Relaxed crystal structures

Hf2Re3Mn (P63/mmc), relaxed in r2SCAN:
{"group": "P6_3/mmc", "cell": {"a": 5.198, "c": 8.576}, "sites": [["Hf", "4f", "1/3", "2/3", 0.0655], ["Re", "6h", 0.8304, 0.6608, 0.25], ["Mn", "2a", 0, 0, 0]]}

Zr2TcFe3 (P63/mmc), relaxed in r2SCAN:
{"group": "P6_3/mmc", "cell": {"a": 5.04, "c": 8.383}, "sites": [["Zr", "4f", "1/3", "2/3", 0.0641], ["Tc", "2a", 0, 0, 0], ["Fe", "6h", 0.8291, 0.6582, 0.25]]}

Sc2MnOs3 (P63/mmc), relaxed in r2SCAN:
{"group": "P6_3/mmc", "cell": {"a": 5.209, "c": 8.306}, "sites": [["Sc", "4f", "1/3", "2/3", 0.0689], ["Mn", "2a", 0, 0, 0], ["Os", "6h", 0.8285, 0.657, 0.25]]}

Hf2AuAl3 (P63/mmc), no spin, relaxed in r2SCAN:
{"group": "P6_3/mmc", "cell": {"a": 5.321, "c": 8.399}, "sites": [["Hf", "4f", "1/3", "2/3", 0.0712], ["Au", "2a", 0, 0, 0], ["Al", "6h", 0.828, 0.656, 0.25]]}

Ta2Re3Mn (P63/mmc), relaxed in r2SCAN:
{"group": "P6_3/mmc", "cell": {"a": 5.139, "c": 8.258}, "sites": [["Ta", "4f", "1/3", "2/3", 0.0658], ["Re", "6h", 0.8301, 0.6602, 0.25], ["Mn", "2a", 0, 0, 0]]}
